Relaxed structures from a DFT study of these cases:
- a 2-atom Mn cluster on W(110)
- a single Mn adatom on W(110)
- a 3-atom Mn cluster on W(110)
- a 4-atom Mn cluster on W(110)
- a 5-atom Mn cluster on W(110)
- a 6-atom Mn cluster on W(110)

They can include metastable forms and reference structures, such as a clean host or a free molecule. Learned potentials proposed many of the starting structures, and made any amorphous part.

A slab (MnW96, net moment 3.8 μB), relaxed in r2SCAN+rVV10 with the first 48 atoms held:
97
Lattice="10.9521 -7.7443 0 7.3014 10.3257 0 0 0 25.2" pbc="T T F"
W 7.301 -5.163 2
W 10.039 -5.163 2
W 3.651 -2.581 2
W 6.389 -2.581 2
W 9.127 -2.581 2
W 11.865 -2.581 2
W 0 0 2
W 2.738 0 2
W 5.476 0 2
W 8.214 0 2
W 10.952 0 2
W 13.69 0 2
W 1.825 2.581 2
W 4.563 2.581 2
W 7.301 2.581 2
W 10.039 2.581 2
W 12.778 2.581 2
W 15.516 2.581 2
W 3.651 5.163 2
W 6.389 5.163 2
W 9.127 5.163 2
W 11.865 5.163 2
W 5.476 7.744 2
W 8.214 7.744 2
W 9.127 -6.454 4.236
W 5.476 -3.872 4.236
W 8.214 -3.872 4.236
W 10.952 -3.872 4.236
W 1.825 -1.291 4.236
W 4.563 -1.291 4.236
W 7.301 -1.291 4.236
W 10.039 -1.291 4.236
W 12.778 -1.291 4.236
W 0.913 1.291 4.236
W 3.651 1.291 4.236
W 6.389 1.291 4.236
W 9.127 1.291 4.236
W 11.865 1.291 4.236
W 14.603 1.291 4.236
W 2.738 3.872 4.236
W 5.476 3.872 4.236
W 8.214 3.872 4.236
W 10.952 3.872 4.236
W 13.69 3.872 4.236
W 4.563 6.454 4.236
W 7.301 6.454 4.236
W 10.039 6.454 4.236
W 6.389 9.035 4.236
W 10.039 -5.164 6.481
W 12.775 -5.161 6.479
W 3.659 -2.569 6.462
W 6.393 -2.581 6.478
W 9.129 -2.583 6.479
W 11.865 -2.58 6.481
W -0.001 0 6.481
W 2.737 0.004 6.478
W 5.476 0 6.479
W 8.215 -0.004 6.478
W 10.954 0.001 6.481
W 13.691 0.001 6.483
W 4.559 2.581 6.478
W 7.293 2.569 6.462
W 10.038 2.579 6.482
W 12.773 2.585 6.486
W 15.515 2.581 6.483
W 3.651 5.164 6.481
W 6.386 5.161 6.482
W 9.127 5.163 6.474
W 11.866 5.165 6.481
W 14.603 5.161 6.481
W 5.481 7.741 6.486
W 8.215 7.747 6.482
W 11.861 -6.452 8.642
W 8.216 -3.875 8.642
W 10.952 -3.872 8.641
W 13.688 -3.869 8.642
W 4.56 -1.296 8.629
W 7.303 -1.292 8.639
W 10.043 -1.292 8.642
W 12.779 -1.288 8.645
W 3.648 1.292 8.639
W 6.392 1.296 8.629
W 9.136 1.288 8.646
W 11.866 1.297 8.647
W 14.603 1.291 8.645
W 8.194 3.844 8.647
W 5.47 3.879 8.647
W 13.684 3.869 8.647
W 16.427 3.87 8.645
W 12.783 6.446 8.646
W 4.569 6.457 8.646
W 10.059 6.482 8.647
W 6.387 9.028 8.647
W 9.118 9.038 8.647
W 10.941 3.88 8.685
W 7.313 6.445 8.685
Mn 9.123 5.165 10.687

A slab (MnW96, net moment 3.4 μB), relaxed in RPBE with the first 48 atoms held:
97
Lattice="11.0765 -7.8323 0 7.3843 10.443 0 0 0 25.4863" pbc="T T F"
W 7.384 -5.222 2.023
W 10.153 -5.222 2.023
W 3.692 -2.61 2.023
W 6.462 -2.61 2.023
W 9.231 -2.61 2.023
W 12 -2.61 2.023
W 0 0 2.023
W 2.769 0 2.023
W 5.538 0 2.023
W 8.307 0 2.023
W 11.076 0 2.023
W 13.846 0 2.023
W 1.846 2.61 2.023
W 4.615 2.61 2.023
W 7.384 2.61 2.023
W 10.153 2.61 2.023
W 12.923 2.61 2.023
W 15.692 2.61 2.023
W 3.693 5.222 2.023
W 6.462 5.222 2.023
W 9.231 5.222 2.023
W 12 5.222 2.023
W 5.538 7.832 2.023
W 8.307 7.832 2.023
W 9.231 -6.527 4.284
W 5.538 -3.916 4.284
W 8.307 -3.916 4.284
W 11.076 -3.916 4.284
W 1.846 -1.306 4.284
W 4.615 -1.306 4.284
W 7.384 -1.306 4.284
W 10.153 -1.306 4.284
W 12.923 -1.306 4.284
W 0.923 1.306 4.284
W 3.692 1.306 4.284
W 6.462 1.306 4.284
W 9.231 1.306 4.284
W 12 1.306 4.284
W 14.769 1.306 4.284
W 2.769 3.916 4.284
W 5.538 3.916 4.284
W 8.307 3.916 4.284
W 11.076 3.916 4.284
W 13.846 3.916 4.284
W 4.615 6.527 4.284
W 7.384 6.527 4.284
W 10.153 6.527 4.284
W 6.462 9.138 4.284
W 3.702 -2.597 6.532
W 7.375 2.597 6.532
W 9.23 5.222 6.547
W 10.152 -5.223 6.553
W 12.921 -5.22 6.552
W 6.465 -2.611 6.551
W 9.232 -2.612 6.552
W 12.001 -2.609 6.553
W 2.768 0.004 6.551
W 5.538 0 6.552
W 8.309 -0.004 6.551
W 11.078 0.001 6.554
W 13.846 0.001 6.556
W 4.611 2.611 6.551
W 10.151 2.609 6.556
W 12.916 2.615 6.559
W 15.691 2.61 6.556
W 3.693 5.223 6.554
W 6.46 5.218 6.556
W 12 5.225 6.556
W 14.768 5.22 6.554
W 5.544 7.828 6.559
W 8.31 7.834 6.556
W 7.383 10.442 6.554
W 11.996 -6.525 8.733
W 5.545 -3.921 8.737
W 8.31 -3.919 8.733
W 11.076 -3.916 8.733
W 13.843 -3.913 8.733
W 1.839 -1.301 8.737
W 4.612 -1.309 8.719
W 7.386 -1.307 8.73
W 10.158 -1.307 8.733
W 12.924 -1.303 8.736
W 3.69 1.307 8.73
W 6.464 1.31 8.719
W 9.238 1.301 8.737
W 11.999 1.314 8.739
W 14.769 1.305 8.736
W 5.532 3.921 8.737
W 8.288 3.889 8.748
W 13.838 3.914 8.739
W 16.613 3.914 8.736
W 4.623 6.529 8.739
W 10.173 6.554 8.748
W 6.462 9.13 8.739
W 11.065 3.925 8.781
W 7.396 6.518 8.781
Mn 9.23 5.222 10.748

A slab (MnW96, net moment 2.9 μB), relaxed in PBEsol with the first 48 atoms held:
97
Lattice="10.9275 -7.7269 0 7.285 10.3025 0 0 0 25.1433" pbc="T T F"
W 7.285 -5.151 1.995
W 10.017 -5.151 1.995
W 3.643 -2.575 1.995
W 6.375 -2.575 1.995
W 9.106 -2.575 1.995
W 11.838 -2.575 1.995
W 0 0 1.995
W 2.732 0 1.995
W 5.464 0 1.995
W 8.195 0 1.995
W 10.927 0 1.995
W 13.659 0 1.995
W 1.821 2.575 1.995
W 4.553 2.575 1.995
W 7.285 2.575 1.995
W 10.017 2.575 1.995
W 12.749 2.575 1.995
W 15.481 2.575 1.995
W 3.643 5.151 1.995
W 6.375 5.151 1.995
W 9.106 5.151 1.995
W 11.838 5.151 1.995
W 5.464 7.727 1.995
W 8.195 7.727 1.995
W 9.106 -6.439 4.227
W 5.464 -3.863 4.227
W 8.195 -3.863 4.227
W 10.927 -3.863 4.227
W 1.821 -1.288 4.227
W 4.553 -1.288 4.227
W 7.285 -1.288 4.227
W 10.017 -1.288 4.227
W 12.749 -1.288 4.227
W 0.911 1.288 4.227
W 3.643 1.288 4.227
W 6.375 1.288 4.227
W 9.106 1.288 4.227
W 11.838 1.288 4.227
W 14.57 1.288 4.227
W 2.732 3.863 4.227
W 5.464 3.863 4.227
W 8.195 3.863 4.227
W 10.927 3.863 4.227
W 13.659 3.863 4.227
W 4.553 6.439 4.227
W 7.285 6.44 4.227
W 10.017 6.44 4.227
W 6.375 9.015 4.227
W 3.652 -2.561 6.44
W 7.275 2.562 6.44
W 10.015 -5.153 6.46
W 12.746 -5.15 6.459
W 6.379 -2.576 6.459
W 9.108 -2.577 6.459
W 11.839 -2.574 6.46
W 2.73 0.004 6.459
W 5.464 0 6.46
W 8.198 -0.004 6.459
W 10.929 0.001 6.461
W 13.66 0.001 6.464
W 4.548 2.576 6.459
W 10.014 2.574 6.465
W 12.742 2.58 6.467
W 15.48 2.574 6.464
W 6.373 5.148 6.465
W 14.569 5.149 6.462
W 3.643 5.153 6.462
W 9.106 5.151 6.455
W 11.839 5.155 6.465
W 5.47 7.722 6.467
W 8.198 7.729 6.465
W 7.283 10.301 6.462
W 11.833 -6.436 8.614
W 5.473 -3.864 8.618
W 8.2 -3.867 8.614
W 10.927 -3.864 8.614
W 13.654 -3.859 8.614
W 1.816 -1.279 8.618
W 4.552 -1.289 8.599
W 7.287 -1.289 8.611
W 10.022 -1.291 8.614
W 12.75 -1.286 8.617
W 3.64 1.289 8.611
W 6.375 1.289 8.599
W 9.111 1.278 8.617
W 11.837 1.296 8.62
W 14.57 1.288 8.617
W 8.174 3.834 8.631
W 5.454 3.865 8.617
W 13.651 3.862 8.619
W 16.39 3.861 8.617
W 4.561 6.441 8.619
W 10.037 6.468 8.632
W 6.375 9.006 8.62
W 10.912 3.875 8.667
W 7.302 6.427 8.668
Mn 9.087 5.161 10.5

A slab (Mn2W96, net moment 7.5 μB), relaxed in r2SCAN+rVV10 with the first 48 atoms held:
98
Lattice="10.9521 -7.7443 0 7.3014 10.3257 0 0 0 25.2" pbc="T T F"
W 7.301 -5.163 2
W 10.039 -5.163 2
W 3.651 -2.581 2
W 6.389 -2.581 2
W 9.127 -2.581 2
W 11.865 -2.581 2
W 0 0 2
W 2.738 0 2
W 5.476 0 2
W 8.214 0 2
W 10.952 0 2
W 13.69 0 2
W 1.825 2.581 2
W 4.563 2.581 2
W 7.301 2.581 2
W 10.039 2.581 2
W 12.778 2.581 2
W 15.516 2.581 2
W 3.651 5.163 2
W 6.389 5.163 2
W 9.127 5.163 2
W 11.865 5.163 2
W 5.476 7.744 2
W 8.214 7.744 2
W 9.127 -6.454 4.236
W 5.476 -3.872 4.236
W 8.214 -3.872 4.236
W 10.952 -3.872 4.236
W 1.825 -1.291 4.236
W 4.563 -1.291 4.236
W 7.301 -1.291 4.236
W 10.039 -1.291 4.236
W 12.778 -1.291 4.236
W 0.913 1.291 4.236
W 3.651 1.291 4.236
W 6.389 1.291 4.236
W 9.127 1.291 4.236
W 11.865 1.291 4.236
W 14.603 1.291 4.236
W 2.738 3.872 4.236
W 5.476 3.872 4.236
W 8.214 3.872 4.236
W 10.952 3.872 4.236
W 13.69 3.872 4.236
W 4.563 6.454 4.236
W 7.301 6.454 4.236
W 10.039 6.454 4.236
W 6.389 9.035 4.236
W 10.95 -7.742 6.477
W 10.042 -5.165 6.476
W 3.648 -2.578 6.487
W 6.391 -2.585 6.487
W 9.125 -2.579 6.479
W 11.873 -2.565 6.46
W 2.732 0.006 6.489
W 5.474 -0.003 6.483
W 8.211 -0.002 6.48
W 10.949 0.006 6.477
W 13.687 0.002 6.478
W 1.833 2.593 6.469
W 4.566 2.58 6.479
W 7.303 2.579 6.478
W 10.038 2.584 6.478
W 12.775 2.583 6.479
W 15.508 2.57 6.469
W 3.654 5.161 6.478
W 6.392 5.157 6.477
W 9.13 5.165 6.48
W 11.866 5.166 6.483
W 14.609 5.157 6.489
W 5.468 7.728 6.46
W 8.215 7.741 6.479
W 5.484 -3.869 8.649
W 10.977 -3.819 8.629
W 4.555 -1.294 8.649
W 7.3 -1.299 8.648
W 10.026 -1.277 8.645
W 12.775 -1.291 8.63
W 3.656 1.284 8.649
W 6.389 1.285 8.644
W 9.12 1.293 8.642
W 11.858 1.296 8.638
W 14.595 1.294 8.637
W 2.745 3.869 8.636
W 5.483 3.867 8.638
W 8.22 3.87 8.642
W 10.952 3.878 8.644
W 13.685 3.879 8.649
W 7.315 6.44 8.645
W 4.566 6.454 8.63
W 10.041 6.462 8.648
W 6.364 8.981 8.629
W 11.882 -6.412 8.716
W 8.232 -3.883 8.684
W 1.808 -1.279 8.684
W 16.411 3.831 8.716
Mn 10.096 -5.1 10.693
Mn 18.195 2.52 10.693

A slab (Mn2W96, net moment 7.5 μB), relaxed in r2SCAN+rVV10 with the first 48 atoms held:
98
Lattice="10.9521 -7.7443 0 7.3014 10.3257 0 0 0 25.2" pbc="T T F"
W 7.301 -5.163 2
W 10.039 -5.163 2
W 3.651 -2.581 2
W 6.389 -2.581 2
W 9.127 -2.581 2
W 11.865 -2.581 2
W 0 0 2
W 2.738 0 2
W 5.476 0 2
W 8.214 0 2
W 10.952 0 2
W 13.69 0 2
W 1.825 2.581 2
W 4.563 2.581 2
W 7.301 2.581 2
W 10.039 2.581 2
W 12.778 2.581 2
W 15.516 2.581 2
W 3.651 5.163 2
W 6.389 5.163 2
W 9.127 5.163 2
W 11.865 5.163 2
W 5.476 7.744 2
W 8.214 7.744 2
W 9.127 -6.454 4.236
W 5.476 -3.872 4.236
W 8.214 -3.872 4.236
W 10.952 -3.872 4.236
W 1.825 -1.291 4.236
W 4.563 -1.291 4.236
W 7.301 -1.291 4.236
W 10.039 -1.291 4.236
W 12.778 -1.291 4.236
W 0.913 1.291 4.236
W 3.651 1.291 4.236
W 6.389 1.291 4.236
W 9.127 1.291 4.236
W 11.865 1.291 4.236
W 14.603 1.291 4.236
W 2.738 3.872 4.236
W 5.476 3.872 4.236
W 8.214 3.872 4.236
W 10.952 3.872 4.236
W 13.69 3.872 4.236
W 4.563 6.454 4.236
W 7.301 6.454 4.236
W 10.039 6.454 4.236
W 6.389 9.035 4.236
W 10.031 -5.159 6.489
W 12.773 -5.161 6.487
W 6.391 -2.583 6.477
W 9.124 -2.579 6.477
W 11.868 -2.582 6.479
W 0.002 0.003 6.483
W 2.742 -0.002 6.487
W 5.484 -0.004 6.489
W 8.222 0.011 6.469
W 10.965 0.013 6.46
W 13.697 -0.001 6.477
W 4.561 2.579 6.483
W 7.299 2.583 6.479
W 10.037 2.584 6.479
W 12.78 2.579 6.479
W 15.518 2.58 6.479
W 3.65 5.159 6.48
W 6.385 5.163 6.478
W 9.12 5.164 6.477
W 11.852 5.15 6.46
W 14.595 5.152 6.469
W 5.479 7.744 6.479
W 8.215 7.748 6.48
W 10.949 7.744 6.479
W 9.136 -6.456 8.65
W 11.865 -6.446 8.648
W 13.683 -3.876 8.647
W 1.832 -1.287 8.647
W 10.081 -1.25 8.629
W 12.794 -1.299 8.645
W 3.651 1.282 8.648
W 6.38 1.294 8.65
W 9.121 1.296 8.637
W 11.865 1.288 8.63
W 14.61 1.286 8.638
W 5.471 3.87 8.645
W 8.207 3.876 8.637
W 10.952 3.875 8.63
W 13.696 3.867 8.636
W 4.568 6.448 8.642
W 12.735 6.413 8.629
W 7.297 6.459 8.642
W 10.022 6.462 8.645
W 6.394 9.037 8.645
W 8.181 -3.902 8.717
W 10.934 -3.858 8.684
W 4.581 -1.305 8.684
W 7.334 -1.261 8.717
Mn 6.355 -2.658 10.687
Mn 9.161 -2.506 10.687

A slab (Mn2W96, net moment 7.9 μB), relaxed in r2SCAN+rVV10 with the first 48 atoms held:
98
Lattice="10.9521 -7.7443 0 7.3014 10.3257 0 0 0 25.2" pbc="T T F"
W 7.301 -5.163 2
W 10.039 -5.163 2
W 3.651 -2.581 2
W 6.389 -2.581 2
W 9.127 -2.581 2
W 11.865 -2.581 2
W 0 0 2
W 2.738 0 2
W 5.476 0 2
W 8.214 0 2
W 10.952 0 2
W 13.69 0 2
W 1.825 2.581 2
W 4.563 2.581 2
W 7.301 2.581 2
W 10.039 2.581 2
W 12.778 2.581 2
W 15.516 2.581 2
W 3.651 5.163 2
W 6.389 5.163 2
W 9.127 5.163 2
W 11.865 5.163 2
W 5.476 7.744 2
W 8.214 7.744 2
W 9.127 -6.454 4.236
W 5.476 -3.872 4.236
W 8.214 -3.872 4.236
W 10.952 -3.872 4.236
W 1.825 -1.291 4.236
W 4.563 -1.291 4.236
W 7.301 -1.291 4.236
W 10.039 -1.291 4.236
W 12.778 -1.291 4.236
W 0.913 1.291 4.236
W 3.651 1.291 4.236
W 6.389 1.291 4.236
W 9.127 1.291 4.236
W 11.865 1.291 4.236
W 14.603 1.291 4.236
W 2.738 3.872 4.236
W 5.476 3.872 4.236
W 8.214 3.872 4.236
W 10.952 3.872 4.236
W 13.69 3.872 4.236
W 4.563 6.454 4.236
W 7.301 6.454 4.236
W 10.039 6.454 4.236
W 6.389 9.035 4.236
W 10.038 -5.164 6.482
W 12.775 -5.162 6.479
W 3.657 -2.572 6.461
W 6.393 -2.581 6.482
W 9.129 -2.584 6.479
W 11.865 -2.582 6.48
W 14.601 -2.579 6.479
W 2.737 0.005 6.482
W 5.482 0.008 6.466
W 8.218 -0.003 6.477
W 10.955 -0.001 6.479
W 13.691 0.002 6.482
W 4.56 2.584 6.477
W 7.296 2.573 6.466
W 10.04 2.577 6.482
W 12.776 2.584 6.483
W 15.515 2.581 6.486
W 6.384 5.162 6.482
W 9.12 5.154 6.461
W 11.865 5.162 6.48
W 14.6 5.163 6.482
W 5.479 7.744 6.483
W 8.214 7.745 6.481
W 7.303 10.323 6.483
W 9.127 -6.452 8.647
W 11.861 -6.451 8.644
W 8.217 -3.875 8.644
W 10.952 -3.872 8.645
W 13.684 -3.868 8.643
W 4.586 -1.26 8.645
W 7.309 -1.296 8.645
W 10.046 -1.295 8.643
W 12.777 -1.291 8.645
W 15.512 -1.287 8.644
W 3.643 1.296 8.645
W 6.389 1.29 8.626
W 9.135 1.285 8.645
W 11.869 1.289 8.644
W 14.602 1.29 8.647
W 8.192 3.841 8.645
W 5.469 3.878 8.645
W 13.683 3.877 8.646
W 6.395 9.031 8.646
W 5.487 -3.862 8.672
W 1.831 -1.278 8.673
W 10.946 3.859 8.672
W 7.291 6.444 8.673
W 10.04 6.453 8.667
Mn 9.149 5.199 10.709
Mn 10.926 7.711 10.71

A slab (Mn2W96, net moment 6.6 μB), relaxed in RPBE with the first 48 atoms held:
98
Lattice="11.0765 -7.8323 0 7.3843 10.443 0 0 0 25.4863" pbc="T T F"
W 7.384 -5.222 2.023
W 10.153 -5.222 2.023
W 3.692 -2.61 2.023
W 6.462 -2.61 2.023
W 9.231 -2.61 2.023
W 12 -2.61 2.023
W 0 0 2.023
W 2.769 0 2.023
W 5.538 0 2.023
W 8.307 0 2.023
W 11.076 0 2.023
W 13.846 0 2.023
W 1.846 2.61 2.023
W 4.615 2.61 2.023
W 7.384 2.61 2.023
W 10.153 2.61 2.023
W 12.923 2.61 2.023
W 15.692 2.61 2.023
W 3.693 5.222 2.023
W 6.462 5.222 2.023
W 9.231 5.222 2.023
W 12 5.222 2.023
W 5.538 7.832 2.023
W 8.307 7.832 2.023
W 9.231 -6.527 4.284
W 5.538 -3.916 4.284
W 8.307 -3.916 4.284
W 11.076 -3.916 4.284
W 1.846 -1.306 4.284
W 4.615 -1.306 4.284
W 7.384 -1.306 4.284
W 10.153 -1.306 4.284
W 12.923 -1.306 4.284
W 0.923 1.306 4.284
W 3.692 1.306 4.284
W 6.462 1.306 4.284
W 9.231 1.306 4.284
W 12 1.306 4.284
W 14.769 1.306 4.284
W 2.769 3.916 4.284
W 5.538 3.916 4.284
W 8.307 3.916 4.284
W 11.076 3.916 4.284
W 13.846 3.916 4.284
W 4.615 6.527 4.284
W 7.384 6.527 4.284
W 10.153 6.527 4.284
W 6.462 9.138 4.284
W 12.931 -5.207 6.54
W 12.008 -2.592 6.53
W 15.684 2.596 6.54
W 5.529 7.814 6.53
W 11.074 -7.83 6.553
W 10.156 -5.224 6.553
W 3.688 -2.606 6.561
W 6.465 -2.615 6.561
W 9.231 -2.609 6.554
W 2.763 0.007 6.563
W 5.537 -0.004 6.557
W 8.305 -0.003 6.553
W 11.073 0.006 6.55
W 13.842 0.002 6.552
W 4.618 2.609 6.552
W 7.386 2.607 6.552
W 10.152 2.614 6.551
W 12.92 2.613 6.552
W 3.696 5.219 6.552
W 6.465 5.215 6.55
W 9.233 5.224 6.553
W 12.001 5.225 6.557
W 14.775 5.214 6.562
W 8.307 7.831 6.554
W 5.548 -3.914 8.741
W 11.101 -3.868 8.732
W 4.606 -1.308 8.741
W 7.384 -1.317 8.74
W 10.14 -1.291 8.734
W 12.92 -1.304 8.719
W 3.696 1.3 8.74
W 6.463 1.299 8.735
W 9.223 1.309 8.733
W 11.993 1.311 8.729
W 14.761 1.308 8.725
W 2.777 3.914 8.725
W 5.545 3.91 8.729
W 8.315 3.913 8.733
W 11.075 3.923 8.735
W 13.841 3.921 8.739
W 4.618 6.526 8.719
W 7.397 6.513 8.734
W 10.153 6.538 8.74
W 6.437 9.089 8.732
W 12.017 -6.483 8.811
W 8.328 -3.935 8.784
W 1.825 -1.287 8.784
W 16.597 3.873 8.811
Mn 10.238 -5.202 10.737
Mn 18.374 2.593 10.736

A slab (Mn2W96, net moment 5.8 μB), relaxed in PBEsol with the first 48 atoms held:
98
Lattice="10.9275 -7.7269 0 7.285 10.3025 0 0 0 25.1433" pbc="T T F"
W 7.285 -5.151 1.995
W 10.017 -5.151 1.995
W 3.643 -2.575 1.995
W 6.375 -2.575 1.995
W 9.106 -2.575 1.995
W 11.838 -2.575 1.995
W 0 0 1.995
W 2.732 0 1.995
W 5.464 0 1.995
W 8.195 0 1.995
W 10.927 0 1.995
W 13.659 0 1.995
W 1.821 2.575 1.995
W 4.553 2.575 1.995
W 7.285 2.575 1.995
W 10.017 2.575 1.995
W 12.749 2.575 1.995
W 15.481 2.575 1.995
W 3.643 5.151 1.995
W 6.375 5.151 1.995
W 9.106 5.151 1.995
W 11.838 5.151 1.995
W 5.464 7.727 1.995
W 8.195 7.727 1.995
W 9.106 -6.439 4.227
W 5.464 -3.863 4.227
W 8.195 -3.863 4.227
W 10.927 -3.863 4.227
W 1.821 -1.288 4.227
W 4.553 -1.288 4.227
W 7.285 -1.288 4.227
W 10.017 -1.288 4.227
W 12.749 -1.288 4.227
W 0.911 1.288 4.227
W 3.643 1.288 4.227
W 6.375 1.288 4.227
W 9.106 1.288 4.227
W 11.838 1.288 4.227
W 14.57 1.288 4.227
W 2.732 3.863 4.227
W 5.464 3.863 4.227
W 8.195 3.863 4.227
W 10.927 3.863 4.227
W 13.659 3.863 4.227
W 4.553 6.439 4.227
W 7.285 6.44 4.227
W 10.017 6.44 4.227
W 6.375 9.015 4.227
W 12.758 -5.136 6.447
W 11.845 -2.558 6.44
W 15.471 2.56 6.447
W 5.456 7.709 6.439
W 10.924 -7.724 6.46
W 10.02 -5.154 6.46
W 3.638 -2.57 6.469
W 6.379 -2.581 6.469
W 9.106 -2.575 6.464
W 2.727 0.006 6.47
W 5.462 -0.004 6.464
W 8.193 -0.004 6.461
W 10.923 0.006 6.458
W 13.655 0.003 6.46
W 4.556 2.573 6.461
W 7.286 2.572 6.459
W 10.015 2.579 6.459
W 12.745 2.579 6.46
W 3.646 5.149 6.46
W 6.379 5.145 6.458
W 14.575 5.145 6.47
W 9.108 5.155 6.461
W 11.839 5.155 6.464
W 8.195 7.726 6.464
W 5.472 -3.861 8.62
W 10.948 -3.824 8.617
W 4.544 -1.29 8.62
W 7.287 -1.301 8.62
W 10.007 -1.272 8.616
W 12.745 -1.285 8.598
W 3.65 1.286 8.622
W 6.377 1.281 8.616
W 9.1 1.291 8.613
W 11.831 1.294 8.611
W 14.559 1.287 8.607
W 2.742 3.864 8.608
W 5.47 3.857 8.611
W 8.202 3.86 8.613
W 10.924 3.871 8.616
W 13.651 3.866 8.621
W 4.557 6.436 8.598
W 7.295 6.423 8.616
W 10.015 6.453 8.62
W 6.353 8.975 8.617
W 11.858 -6.4 8.684
W 8.219 -3.885 8.669
W 1.798 -1.266 8.67
W 16.37 3.824 8.684
Mn 10.14 -5.179 10.509
Mn 18.089 2.599 10.508

A slab (Mn3W96, net moment 11.7 μB), relaxed in r2SCAN+rVV10 with the first 48 atoms held:
99
Lattice="10.9521 -7.7443 0 7.3014 10.3257 0 0 0 25.2" pbc="T T F"
W 7.301 -5.163 2
W 10.039 -5.163 2
W 3.651 -2.581 2
W 6.389 -2.581 2
W 9.127 -2.581 2
W 11.865 -2.581 2
W 0 0 2
W 2.738 0 2
W 5.476 0 2
W 8.214 0 2
W 10.952 0 2
W 13.69 0 2
W 1.825 2.581 2
W 4.563 2.581 2
W 7.301 2.581 2
W 10.039 2.581 2
W 12.778 2.581 2
W 15.516 2.581 2
W 3.651 5.163 2
W 6.389 5.163 2
W 9.127 5.163 2
W 11.865 5.163 2
W 5.476 7.744 2
W 8.214 7.744 2
W 9.127 -6.454 4.236
W 5.476 -3.872 4.236
W 8.214 -3.872 4.236
W 10.952 -3.872 4.236
W 1.825 -1.291 4.236
W 4.563 -1.291 4.236
W 7.301 -1.291 4.236
W 10.039 -1.291 4.236
W 12.778 -1.291 4.236
W 0.913 1.291 4.236
W 3.651 1.291 4.236
W 6.389 1.291 4.236
W 9.127 1.291 4.236
W 11.865 1.291 4.236
W 14.603 1.291 4.236
W 2.738 3.872 4.236
W 5.476 3.872 4.236
W 8.214 3.872 4.236
W 10.952 3.872 4.236
W 13.69 3.872 4.236
W 4.563 6.454 4.236
W 7.301 6.454 4.236
W 10.039 6.454 4.236
W 6.389 9.035 4.236
W 10.038 -5.159 6.486
W 6.381 -2.584 6.471
W 9.124 -2.579 6.486
W 11.861 -2.582 6.486
W 0.002 0.004 6.482
W 2.741 -0.006 6.485
W 5.475 0.001 6.48
W 8.214 0.008 6.471
W 10.957 -0.001 6.481
W 13.691 -0.004 6.478
W 16.426 0.002 6.478
W 1.828 2.58 6.488
W 4.57 2.581 6.485
W 7.309 2.596 6.469
W 10.049 2.589 6.461
W 12.785 2.576 6.476
W 15.52 2.581 6.478
W 3.648 5.16 6.482
W 6.385 5.168 6.478
W 9.122 5.166 6.477
W 11.861 5.151 6.461
W 14.605 5.159 6.481
W 8.208 7.746 6.478
W 10.941 7.733 6.468
W 9.13 -6.45 8.645
W 10.942 -3.865 8.649
W 12.775 -1.295 8.645
W 15.51 -1.29 8.644
W 0.92 1.294 8.648
W 9.168 1.333 8.635
W 11.882 1.281 8.644
W 14.612 1.284 8.643
W 17.338 1.296 8.644
W 2.737 3.864 8.648
W 5.464 3.883 8.647
W 8.208 3.88 8.636
W 10.955 3.87 8.621
W 13.705 3.859 8.644
W 12.752 6.401 8.635
W 7.29 6.462 8.637
W 10.03 6.456 8.636
W 9.112 9.043 8.647
W 8.202 -3.877 8.679
W 4.53 -1.345 8.698
W 7.298 -1.288 8.688
W 10.039 -1.278 8.679
W 3.669 1.278 8.684
W 6.428 1.34 8.698
Mn 6.309 -2.562 10.704
Mn 5.34 0.097 10.721
Mn 8.169 0.07 10.704

A slab (Mn3W96, net moment 11.8 μB), relaxed in r2SCAN+rVV10 with the first 48 atoms held:
99
Lattice="10.9521 -7.7443 0 7.3014 10.3257 0 0 0 25.2" pbc="T T F"
W 7.301 -5.163 2
W 10.039 -5.163 2
W 3.651 -2.581 2
W 6.389 -2.581 2
W 9.127 -2.581 2
W 11.865 -2.581 2
W 0 0 2
W 2.738 0 2
W 5.476 0 2
W 8.214 0 2
W 10.952 0 2
W 13.69 0 2
W 1.825 2.581 2
W 4.563 2.581 2
W 7.301 2.581 2
W 10.039 2.581 2
W 12.778 2.581 2
W 15.516 2.581 2
W 3.651 5.163 2
W 6.389 5.163 2
W 9.127 5.163 2
W 11.865 5.163 2
W 5.476 7.744 2
W 8.214 7.744 2
W 9.127 -6.454 4.236
W 5.476 -3.872 4.236
W 8.214 -3.872 4.236
W 10.952 -3.872 4.236
W 1.825 -1.291 4.236
W 4.563 -1.291 4.236
W 7.301 -1.291 4.236
W 10.039 -1.291 4.236
W 12.778 -1.291 4.236
W 0.913 1.291 4.236
W 3.651 1.291 4.236
W 6.389 1.291 4.236
W 9.127 1.291 4.236
W 11.865 1.291 4.236
W 14.603 1.291 4.236
W 2.738 3.872 4.236
W 5.476 3.872 4.236
W 8.214 3.872 4.236
W 10.952 3.872 4.236
W 13.69 3.872 4.236
W 4.563 6.454 4.236
W 7.301 6.454 4.236
W 10.039 6.454 4.236
W 6.389 9.035 4.236
W 7.305 -5.164 6.477
W 10.037 -5.162 6.485
W 6.391 -2.571 6.468
W 9.122 -2.576 6.489
W 11.865 -2.585 6.482
W 14.601 -2.582 6.479
W 0.002 0.002 6.486
W 2.742 -0.005 6.487
W 5.477 0.002 6.477
W 8.219 0.007 6.472
W 10.955 -0.005 6.478
W 13.693 -0.003 6.479
W 16.427 0.003 6.481
W 1.827 2.578 6.486
W 4.561 2.586 6.478
W 7.307 2.597 6.458
W 10.037 2.572 6.465
W 12.78 2.575 6.48
W 15.516 2.585 6.481
W 6.386 5.17 6.477
W 9.124 5.163 6.481
W 11.86 5.151 6.458
W 8.214 7.745 6.481
W 10.946 7.735 6.471
W 9.119 -6.449 8.648
W 10.952 -3.875 8.646
W 10.047 -1.295 8.649
W 12.782 -1.297 8.646
W 15.51 -1.288 8.645
W 6.412 1.342 8.631
W 9.138 1.29 8.63
W 11.878 1.281 8.645
W 14.611 1.288 8.645
W 17.339 1.294 8.646
W 10.93 3.837 8.645
W 2.737 3.867 8.647
W 5.459 3.888 8.645
W 8.204 3.875 8.635
W 12.772 6.428 8.643
W 7.296 6.459 8.64
W 9.123 9.034 8.649
W 8.213 -3.86 8.673
W 4.543 -1.308 8.71
W 7.322 -1.243 8.709
W 0.919 1.295 8.65
W 3.663 1.288 8.68
W 13.69 3.85 8.67
W 10.032 6.44 8.664
Mn 6.273 -2.628 10.714
Mn 5.513 0.085 10.697
Mn 11.903 5.165 10.705
